Relaxed structures from a DFT study of Ta on Mo's site beside a vacancy of Te in free-standing monolayer 2H-MoTe2

They can include metastable forms and reference structures, such as a clean host or a free molecule. Learned potentials proposed many of the starting structures, and made any amorphous part.

A slab (Mo35TaTe71, net moment 1 μB), relaxed in rev-vdW-DF2:
107
Lattice="21.2289 0 0 -10.6145 18.3848 0 0 0 20" pbc="T T F"
Te 0 2.09 7.983
Te 3.514 2.077 8.309
Te 17.714 2.077 8.309
Te -1.785 5.079 8.294
Te 1.785 5.079 8.294
Te 0 8.175 8.333
Te -8.863 17.365 8.331
Te -5.302 17.368 8.346
Te 5.302 17.368 8.346
Te 8.863 17.365 8.331
Te 7.072 2.051 8.371
Te 10.614 2.05 8.391
Te 14.157 2.051 8.37
Te 5.315 5.112 8.357
Te 8.847 5.11 8.393
Te 12.381 5.11 8.393
Te 15.914 5.113 8.356
Te -3.544 8.166 8.361
Te 3.544 8.166 8.361
Te 7.08 8.17 8.391
Te 10.614 8.172 8.406
Te 14.149 8.17 8.39
Te -5.314 11.233 8.391
Te -1.772 11.236 8.366
Te 1.772 11.236 8.366
Te 5.314 11.233 8.392
Te 8.848 11.236 8.397
Te 12.381 11.236 8.397
Te -7.076 14.291 8.355
Te -3.542 14.302 8.376
Te 0 14.302 8.374
Te 3.543 14.301 8.376
Te 7.076 14.291 8.356
Te 10.614 14.305 8.383
Te -1.765 17.369 8.367
Te 1.765 17.369 8.368
Mo -1.585 2.983 10.015
Mo 1.585 2.981 10.015
Mo 3.527 0.041 10.111
Mo 17.702 0.041 10.111
Ta 0 0.3 10.067
Mo 0 6.084 10.089
Mo 3.525 6.102 10.15
Mo 17.704 6.102 10.149
Mo 7.072 0.001 10.171
Mo 10.614 -0.002 10.187
Mo 14.157 0.001 10.171
Mo 5.273 3.075 10.157
Mo 8.832 3.065 10.196
Mo 12.397 3.065 10.196
Mo 15.955 3.075 10.156
Mo 7.067 6.124 10.195
Mo 10.614 6.126 10.209
Mo 14.162 6.124 10.195
Mo -5.3 9.179 10.192
Mo -1.766 9.178 10.162
Mo 1.766 9.178 10.162
Mo 5.3 9.179 10.192
Mo 8.838 9.196 10.21
Mo 12.391 9.196 10.21
Mo -7.084 12.275 10.198
Mo -3.533 12.256 10.185
Mo 0 12.251 10.176
Mo 3.534 12.256 10.186
Mo 7.084 12.275 10.198
Mo 10.614 12.266 10.205
Mo -8.821 15.311 10.175
Mo -5.33 15.33 10.173
Mo -1.773 15.33 10.18
Mo 1.773 15.33 10.18
Mo 5.329 15.33 10.173
Mo 8.821 15.312 10.175
Te 3.373 2.067 11.896
Te 17.856 2.068 11.896
Te -1.692 4.975 11.896
Te 1.691 4.975 11.895
Te 0 8.103 11.942
Te -8.894 17.47 11.919
Te 8.894 17.47 11.919
Te 7.028 2.044 11.982
Te 10.614 2.042 11.998
Te 14.2 2.044 11.982
Te 5.272 5.093 11.986
Te 8.833 5.1 12.011
Te 12.396 5.1 12.011
Te 15.957 5.093 11.985
Te -3.51 8.13 11.977
Te 3.51 8.13 11.978
Te 7.061 8.163 12.012
Te 10.614 8.171 12.017
Te 14.167 8.163 12.011
Te -5.301 11.233 11.994
Te -1.763 11.215 11.983
Te 1.763 11.215 11.983
Te 5.302 11.233 11.994
Te 8.842 11.246 12.015
Te 12.387 11.246 12.015
Te -7.076 14.324 12.011
Te -3.549 14.311 11.983
Te 0 14.298 11.984
Te 3.549 14.311 11.984
Te 7.076 14.324 12.011
Te 10.615 14.336 11.989
Te -5.35 17.399 11.956
Te -1.781 17.37 11.992
Te 1.781 17.37 11.992
Te 5.35 17.4 11.956

A slab (Mo35TaTe71, charge -1), relaxed in rev-vdW-DF2:
107
Lattice="21.2289 0 0 -10.6145 18.3848 0 0 0 20" pbc="T T F"
Te -0.001 2.089 7.998
Te 3.509 2.074 8.296
Te 17.719 2.073 8.295
Te -1.784 5.083 8.278
Te 1.784 5.082 8.28
Te 5.31 5.113 8.342
Te 15.919 5.113 8.342
Te -3.541 8.167 8.349
Te 0 8.175 8.32
Te 3.541 8.166 8.349
Te -8.86 17.354 8.278
Te -5.305 17.366 8.326
Te 5.305 17.366 8.325
Te 8.86 17.353 8.277
Te 10.614 2.049 8.373
Te 7.069 2.051 8.355
Te 14.16 2.051 8.354
Te 8.845 5.11 8.38
Te 12.383 5.11 8.38
Te 7.077 8.173 8.379
Te 10.615 8.173 8.385
Te 14.152 8.173 8.379
Te -5.308 11.233 8.369
Te -1.771 11.236 8.355
Te 1.771 11.236 8.355
Te 5.308 11.232 8.369
Te 8.845 11.236 8.38
Te 12.384 11.236 8.381
Te -7.078 14.294 8.351
Te -3.541 14.299 8.359
Te 0 14.301 8.357
Te 3.54 14.299 8.359
Te 7.079 14.294 8.351
Te 10.615 14.297 8.352
Te -1.768 17.368 8.357
Te 1.768 17.368 8.357
Ta -0.001 0.221 10.02
Mo -1.593 3 10.001
Mo 1.591 2.999 10.003
Mo 3.519 0.028 10.087
Mo 17.711 0.028 10.087
Mo 5.271 3.076 10.138
Mo 15.958 3.075 10.137
Mo -3.522 6.104 10.136
Mo 0 6.087 10.076
Mo 3.522 6.104 10.137
Mo -1.763 9.178 10.149
Mo 1.763 9.177 10.149
Mo -8.848 15.327 10.143
Mo 8.848 15.327 10.143
Mo 7.063 0.002 10.154
Mo 10.614 0.001 10.171
Mo 14.166 0.003 10.153
Mo 8.834 3.061 10.179
Mo 12.396 3.061 10.179
Mo 7.062 6.124 10.179
Mo 10.614 6.13 10.192
Mo 14.167 6.125 10.179
Mo -5.294 9.186 10.177
Mo 5.294 9.186 10.177
Mo 8.843 9.194 10.192
Mo 12.386 9.193 10.192
Mo -7.069 12.265 10.179
Mo -3.536 12.255 10.17
Mo 0 12.254 10.163
Mo 3.537 12.255 10.17
Mo 7.069 12.264 10.178
Mo 10.614 12.267 10.181
Mo -5.318 15.334 10.155
Mo -1.77 15.323 10.165
Mo 1.77 15.323 10.165
Mo 5.317 15.334 10.154
Te 3.37 2.058 11.874
Te 17.859 2.057 11.874
Te -1.693 4.98 11.885
Te 1.692 4.98 11.885
Te 0 8.105 11.929
Te -5.36 17.4 11.939
Te 5.36 17.4 11.937
Te -8.898 17.466 11.905
Te 8.898 17.466 11.905
Te 7.024 2.043 11.963
Te 10.615 2.041 11.982
Te 14.205 2.043 11.963
Te 5.269 5.091 11.969
Te 8.832 5.101 11.99
Te 12.397 5.101 11.99
Te 15.96 5.091 11.968
Te -3.51 8.132 11.963
Te 3.51 8.132 11.963
Te 7.061 8.167 11.99
Te 10.614 8.173 12.002
Te 14.168 8.167 11.99
Te -5.3 11.235 11.984
Te -1.764 11.217 11.967
Te 1.764 11.217 11.966
Te 5.299 11.235 11.984
Te 8.842 11.251 11.991
Te 12.387 11.251 11.991
Te -7.091 14.333 11.97
Te -3.55 14.311 11.968
Te 0 14.299 11.972
Te 3.55 14.311 11.968
Te 7.091 14.333 11.97
Te 10.614 14.337 11.967
Te -1.785 17.37 11.97
Te 1.785 17.37 11.969

A slab (Mo35TaTe71, charge -2, net moment 1 μB), relaxed in rev-vdW-DF2:
107
Lattice="21.2289 0 0 -10.6145 18.3848 0 0 0 20" pbc="T T F"
Te 0 2.124 8.007
Te 3.559 2.05 8.243
Te 17.67 2.05 8.244
Te 7.081 2.044 8.345
Te 14.148 2.044 8.345
Te -1.785 5.092 8.274
Te 1.785 5.093 8.273
Te 5.313 5.11 8.331
Te 15.916 5.11 8.331
Te -3.54 8.173 8.34
Te 0 8.177 8.31
Te 3.54 8.173 8.34
Te -7.08 14.302 8.349
Te 7.08 14.302 8.349
Te -8.871 17.373 8.301
Te -5.298 17.356 8.319
Te -1.764 17.36 8.346
Te 1.764 17.36 8.347
Te 5.298 17.356 8.318
Te 8.871 17.373 8.301
Te 10.615 2.043 8.363
Te 8.848 5.109 8.369
Te 12.381 5.109 8.369
Te 7.076 8.175 8.376
Te 10.614 8.177 8.382
Te 14.153 8.175 8.375
Te -5.309 11.237 8.367
Te -1.77 11.237 8.35
Te 1.77 11.237 8.35
Te 5.309 11.237 8.367
Te 8.846 11.244 8.381
Te 12.383 11.244 8.382
Te -3.537 14.296 8.354
Te 0 14.297 8.351
Te 3.537 14.296 8.354
Te 10.614 14.31 8.359
Ta 0 0.28 10.047
Mo -1.706 2.954 9.965
Mo 1.706 2.955 9.965
Mo 3.543 0.034 10.082
Mo 17.686 0.034 10.082
Mo 5.277 3.059 10.12
Mo 15.951 3.06 10.12
Mo 0 6.109 10.073
Mo 3.533 6.114 10.122
Mo 17.695 6.114 10.122
Mo -1.76 9.183 10.143
Mo 1.76 9.183 10.143
Mo -8.842 15.33 10.147
Mo 8.842 15.33 10.147
Mo -3.54 18.378 10.144
Mo 3.541 18.378 10.144
Mo 8.84 3.06 10.168
Mo 12.389 3.06 10.168
Mo 7.068 6.119 10.168
Mo 10.614 6.128 10.183
Mo 14.161 6.119 10.168
Mo -5.292 9.19 10.171
Mo 5.292 9.19 10.171
Mo 8.843 9.197 10.187
Mo 12.386 9.197 10.187
Mo -7.067 12.272 10.177
Mo -3.533 12.256 10.166
Mo 0 12.255 10.159
Mo 3.533 12.256 10.166
Mo 7.068 12.271 10.177
Mo 10.614 12.275 10.183
Mo -5.309 15.328 10.151
Mo -1.767 15.321 10.159
Mo 1.767 15.321 10.159
Mo 5.309 15.328 10.151
Mo 0 18.379 10.162
Te -1.708 4.957 11.842
Te 1.708 4.957 11.842
Te 3.402 2.04 11.891
Te 7.029 2.04 11.948
Te 14.2 2.04 11.948
Te 17.826 2.04 11.892
Te 5.269 5.082 11.949
Te 15.96 5.083 11.949
Te 0 8.108 11.928
Te -5.348 17.394 11.931
Te 5.348 17.395 11.931
Te -8.891 17.483 11.903
Te 8.891 17.484 11.903
Te 10.615 2.037 11.972
Te 8.833 5.098 11.981
Te 12.396 5.098 11.981
Te -3.507 8.131 11.956
Te 3.507 8.13 11.956
Te 7.059 8.163 11.98
Te 10.614 8.173 11.993
Te 14.17 8.163 11.98
Te -5.298 11.236 11.978
Te -1.763 11.216 11.963
Te 1.763 11.216 11.963
Te 5.298 11.235 11.979
Te 8.84 11.254 11.987
Te 12.388 11.254 11.987
Te -7.084 14.337 11.972
Te -3.544 14.309 11.965
Te 0 14.297 11.967
Te 3.544 14.309 11.965
Te 7.085 14.337 11.972
Te 10.614 14.348 11.969
Te -1.781 17.367 11.964
Te 1.781 17.367 11.963
